Relaxed structures from a DFT study of one H2O molecule on free-standing pristine hexagonal bilayer SiO2

They can include metastable forms, forms that only their symmetry keeps from distorting, and reference structures, such as a clean host or a free molecule. Many lattices were held, and may come from another functional. Learned potentials proposed many of the starting structures, and made any amorphous part.

A sheet (2 H, 57 O and 28 Si atoms), relaxed in r2SCAN+rVV10:
87
Lattice="13.1536 4.5565 0 -10.5229 9.1131 0 0 0 18" pbc="T T F"
O 1.291 2.237 5.934
O -1.34 2.317 5.921
O 3.921 2.319 5.935
O -5.215 4.557 5.932
O 0.043 4.556 5.933
O 5.306 4.558 5.934
O 10.567 4.554 5.928
O -6.602 6.794 5.934
O -1.341 6.795 5.932
O 3.921 6.795 5.932
O 9.182 6.793 5.93
O -3.971 6.875 5.933
O 1.29 6.873 5.932
O 6.552 6.876 5.931
O -7.847 9.113 5.942
O -2.588 9.114 5.932
O 2.675 9.112 5.933
O 1.29 11.349 5.921
O -3.972 11.353 5.932
O -1.342 11.431 5.93
O 3.921 11.431 5.934
Si 2.63 1.52 6.474
Si -0.003 3.036 6.463
Si 5.259 3.039 6.469
Si -5.263 6.076 6.469
Si -0.003 6.075 6.467
Si 5.26 6.077 6.467
Si 10.523 6.075 6.457
Si -7.894 7.592 6.474
Si -2.633 7.595 6.468
Si 2.628 7.593 6.467
Si 7.891 7.595 6.465
Si -2.635 10.632 6.466
Si 2.627 10.632 6.463
Si -0.001 12.148 6.459
O 2.628 1.529 8.084
O -0.018 3.031 8.077
O 5.262 3.042 8.082
O -5.259 6.073 8.081
O -0.002 6.074 8.079
O 5.261 6.082 8.08
O 10.531 6.075 8.072
O -7.896 7.581 8.084
O -2.631 7.597 8.08
O 2.627 7.593 8.08
O 7.895 7.591 8.078
O -2.631 10.634 8.079
O 2.613 10.635 8.077
O 0.007 12.146 8.073
Si 2.634 1.518 9.7
Si 0.001 3.035 9.687
Si 5.26 3.045 9.695
Si -5.26 6.073 9.694
Si -0.005 6.073 9.692
Si 5.262 6.082 9.693
Si 10.523 6.072 9.682
Si -7.891 7.591 9.7
Si -2.633 7.597 9.693
Si 2.626 7.591 9.692
Si 7.895 7.594 9.69
Si -2.635 10.634 9.691
Si 2.631 10.63 9.688
Si -0.001 12.146 9.683
O -1.286 2.22 10.237
O 1.339 2.323 10.224
O 3.966 2.253 10.232
O 6.601 2.326 10.227
O -0.064 4.552 10.223
O 5.219 4.565 10.228
O 10.482 4.553 10.223
O -3.925 6.799 10.228
O 1.339 6.782 10.227
O 6.601 6.801 10.228
O -6.559 6.855 10.231
O -1.292 6.879 10.227
O 3.97 6.884 10.227
O 9.234 6.867 10.222
O -7.9 9.111 10.216
O -2.679 9.116 10.228
O 2.566 9.112 10.224
O 7.864 9.11 10.228
O -1.29 11.349 10.223
O 3.969 11.342 10.224
O 1.343 11.442 10.238
H -0.493 0.761 11.818
H 2.139 12.905 11.838
O -10.481 9.115 12.079

A sheet (2 H, 57 O and 28 Si atoms), relaxed in r2SCAN+rVV10:
87
Lattice="13.1536 4.5565 0 -10.5229 9.1131 0 0 0 18" pbc="T T F"
O -1.323 2.299 5.932
O 1.308 2.261 5.92
O 3.939 2.3 5.927
O -5.235 4.557 5.93
O 0.026 4.559 5.93
O 5.289 4.558 5.929
O 10.55 4.558 5.941
O -6.584 6.817 5.928
O -1.323 6.816 5.93
O 3.939 6.816 5.93
O 9.2 6.816 5.933
O -3.954 6.855 5.929
O 1.308 6.856 5.93
O 6.569 6.856 5.93
O -7.864 9.115 5.927
O -2.604 9.113 5.931
O 2.657 9.115 5.931
O -3.953 11.371 5.93
O -1.323 11.412 5.932
O 1.307 11.374 5.933
O 3.938 11.413 5.92
Si 2.633 1.522 6.457
Si 0.005 3.039 6.462
Si 5.267 3.039 6.464
Si -5.258 6.076 6.464
Si 0.004 6.077 6.465
Si 5.265 6.077 6.465
Si 10.527 6.078 6.472
Si -7.89 7.595 6.457
Si -2.627 7.594 6.466
Si 2.635 7.596 6.465
Si 7.896 7.595 6.467
Si -2.626 10.632 6.467
Si 2.636 10.635 6.462
Si 0.003 12.151 6.472
O 2.626 1.525 8.072
O 0.02 3.036 8.075
O 5.262 3.037 8.077
O -5.263 6.079 8.077
O 0.004 6.078 8.078
O 5.263 6.075 8.078
O 10.53 6.089 8.083
O -7.898 7.595 8.072
O -2.629 7.59 8.078
O 2.634 7.597 8.078
O 7.892 7.598 8.079
O -2.63 10.629 8.08
O 2.651 10.64 8.076
O 0.004 12.141 8.083
Si 2.635 1.524 9.681
Si 0.002 3.042 9.686
Si 5.267 3.038 9.689
Si -5.263 6.077 9.689
Si 0.007 6.08 9.69
Si 5.265 6.074 9.691
Si 10.524 6.08 9.698
Si -7.89 7.598 9.682
Si -2.629 7.589 9.691
Si 2.637 7.599 9.69
Si 7.893 7.598 9.693
Si -2.627 10.627 9.693
Si 2.631 10.637 9.687
Si -0.002 12.153 9.698
O 1.289 2.228 10.237
O -1.335 2.329 10.223
O 3.923 2.322 10.221
O -5.23 4.561 10.227
O 0.068 4.559 10.222
O 5.311 4.555 10.225
O 10.534 4.56 10.215
O -6.602 6.802 10.222
O -1.338 6.786 10.226
O 3.924 6.792 10.225
O 9.192 6.814 10.23
O -3.97 6.872 10.226
O 1.293 6.889 10.225
O 6.557 6.872 10.226
O -7.848 9.118 10.222
O -2.585 9.107 10.226
O 2.697 9.119 10.222
O -3.969 11.346 10.225
O 1.293 11.347 10.223
O -1.335 11.419 10.23
O 3.918 11.452 10.237
H 0.488 0.778 11.806
H 3.128 12.921 11.831
O 13.117 4.572 12.08

A sheet (2 H, 57 O and 28 Si atoms), relaxed in r2SCAN+rVV10:
87
Lattice="13.1536 4.5565 0 -10.5229 9.1131 0 0 0 18" pbc="T T F"
O 3.967 2.258 6.842
O -6.558 6.866 6.831
O 9.222 6.87 6.841
O 2.597 9.114 6.834
O -1.297 11.358 6.831
O -1.296 2.237 6.858
O 1.334 2.304 6.857
O 6.597 2.31 6.856
O -0.037 4.558 6.862
O 5.234 4.561 6.853
O 10.48 4.555 6.868
O -3.929 6.807 6.854
O 1.332 6.806 6.854
O 6.591 6.814 6.852
O -1.3 6.865 6.852
O 3.96 6.863 6.855
O -7.921 9.115 6.864
O -2.666 9.114 6.855
O 7.86 9.118 6.855
O 1.334 11.424 6.866
O 3.965 11.363 6.868
Si 2.643 1.523 7.388
Si 0 3.038 7.38
Si 5.266 3.042 7.388
Si -5.266 6.082 7.386
Si -0.001 6.082 7.389
Si 5.261 6.08 7.388
Si 10.512 6.076 7.388
Si -7.885 7.593 7.392
Si -2.633 7.596 7.389
Si 2.631 7.602 7.386
Si 7.892 7.599 7.387
Si -2.625 10.634 7.387
Si 2.632 10.629 7.394
Si -0.005 12.144 7.393
O 2.656 1.55 9
O 0 2.995 9.002
O 5.258 3.04 9.001
O -5.267 6.083 9
O -0.003 6.072 9.002
O 5.263 6.079 9.001
O 10.501 6.108 9.001
O -7.824 7.569 8.999
O -2.627 7.593 9.001
O 2.627 7.599 9.001
O 7.897 7.592 9
O -2.623 10.634 9.001
O 2.63 10.559 9
O -0.065 12.116 9
H -0.008 0.785 9.076
O 2.627 13.559 9.443
H 0 0.019 10.403
Si 2.645 1.522 10.611
Si 0.001 3.041 10.621
Si 5.267 3.042 10.614
Si -5.267 6.082 10.614
Si -0.001 6.083 10.613
Si 5.262 6.08 10.613
Si 10.511 6.077 10.612
Si -7.885 7.593 10.604
Si -2.633 7.596 10.614
Si 2.631 7.601 10.614
Si 7.892 7.6 10.613
Si -2.624 10.634 10.615
Si 2.631 10.627 10.605
Si -0.005 12.146 10.605
O -1.309 2.263 11.149
O 1.313 2.267 11.148
O 6.581 2.28 11.146
O -5.26 4.562 11.146
O 0 4.558 11.143
O 5.269 4.561 11.149
O 10.511 4.556 11.141
O -3.949 6.839 11.149
O 1.315 6.837 11.149
O 3.944 6.834 11.147
O 6.576 6.843 11.149
O -7.883 9.115 11.144
O -2.63 9.114 11.149
O 1.321 11.401 11.139
O 3.945 11.399 11.135
O 3.95 2.288 11.16
O -6.577 6.836 11.168
O -1.319 6.832 11.152
O 9.208 6.845 11.161
O 2.631 9.114 11.168
O -1.312 11.386 11.169

A sheet (2 H, 57 O and 28 Si atoms), relaxed in r2SCAN+rVV10:
87
Lattice="13.1536 4.5565 0 -10.5229 9.1131 0 0 0 18" pbc="T T F"
O 2.61 13.644 5.92
H -0.422 0.81 6.19
H -9.621 9.163 6.194
O -1.277 2.214 7.763
O 3.971 2.223 7.779
O 1.342 2.322 7.778
O 6.598 2.312 7.772
O 5.21 4.548 7.774
O -0.059 4.551 7.778
O 10.458 4.558 7.776
O -3.912 6.779 7.774
O 1.351 6.776 7.773
O 6.615 6.776 7.774
O -6.541 6.899 7.778
O -1.282 6.879 7.773
O 3.981 6.873 7.772
O 9.247 6.899 7.778
O -7.968 9.112 7.764
O -2.68 9.108 7.773
O 2.587 9.104 7.769
O 7.825 9.116 7.775
O -1.296 11.35 7.768
O 3.982 11.332 7.777
O 1.328 11.408 7.783
Si 2.631 1.516 8.319
Si 0 3.037 8.318
Si 5.263 3.031 8.31
Si -5.259 6.078 8.309
Si 0.005 6.073 8.309
Si 5.269 6.068 8.307
Si 10.522 6.073 8.313
Si -7.894 7.59 8.313
Si -2.625 7.59 8.308
Si 2.639 7.587 8.305
Si 7.894 7.597 8.309
Si -2.63 10.628 8.306
Si 2.63 10.625 8.3
Si 0 12.147 8.3
O 2.629 1.507 9.928
O -0.005 3.03 9.927
O 5.259 3.033 9.922
O -5.26 6.075 9.922
O 0.003 6.071 9.922
O 5.268 6.07 9.92
O 10.537 6.086 9.923
O -7.888 7.609 9.924
O -2.627 7.589 9.92
O 2.635 7.586 9.918
O 7.893 7.596 9.922
O -2.631 10.628 9.919
O 2.642 10.624 9.915
O -0.007 12.156 9.915
Si 2.633 1.515 11.543
Si 0 3.035 11.542
Si 5.264 3.035 11.535
Si -5.259 6.075 11.535
Si 0.003 6.074 11.534
Si 5.265 6.073 11.533
Si 10.526 6.075 11.537
Si -7.891 7.594 11.538
Si -2.627 7.592 11.533
Si 2.634 7.592 11.531
Si 7.894 7.594 11.534
Si -2.627 10.63 11.531
Si 2.633 10.629 11.526
Si 0.001 12.15 11.526
O -1.302 2.256 12.08
O 1.329 2.297 12.073
O 3.96 2.256 12.071
O 6.591 2.295 12.068
O -0.02 4.555 12.071
O 5.241 4.554 12.069
O 10.501 4.555 12.066
O -3.932 6.814 12.069
O 1.331 6.812 12.068
O 6.591 6.813 12.069
O -6.563 6.854 12.069
O -1.301 6.852 12.069
O 3.961 6.853 12.067
O 9.221 6.854 12.068
O -7.914 9.11 12.08
O -2.65 9.111 12.067
O 2.608 9.111 12.065
O 7.871 9.112 12.07
O -1.301 11.37 12.066
O 1.329 11.41 12.058
O 3.959 11.368 12.066
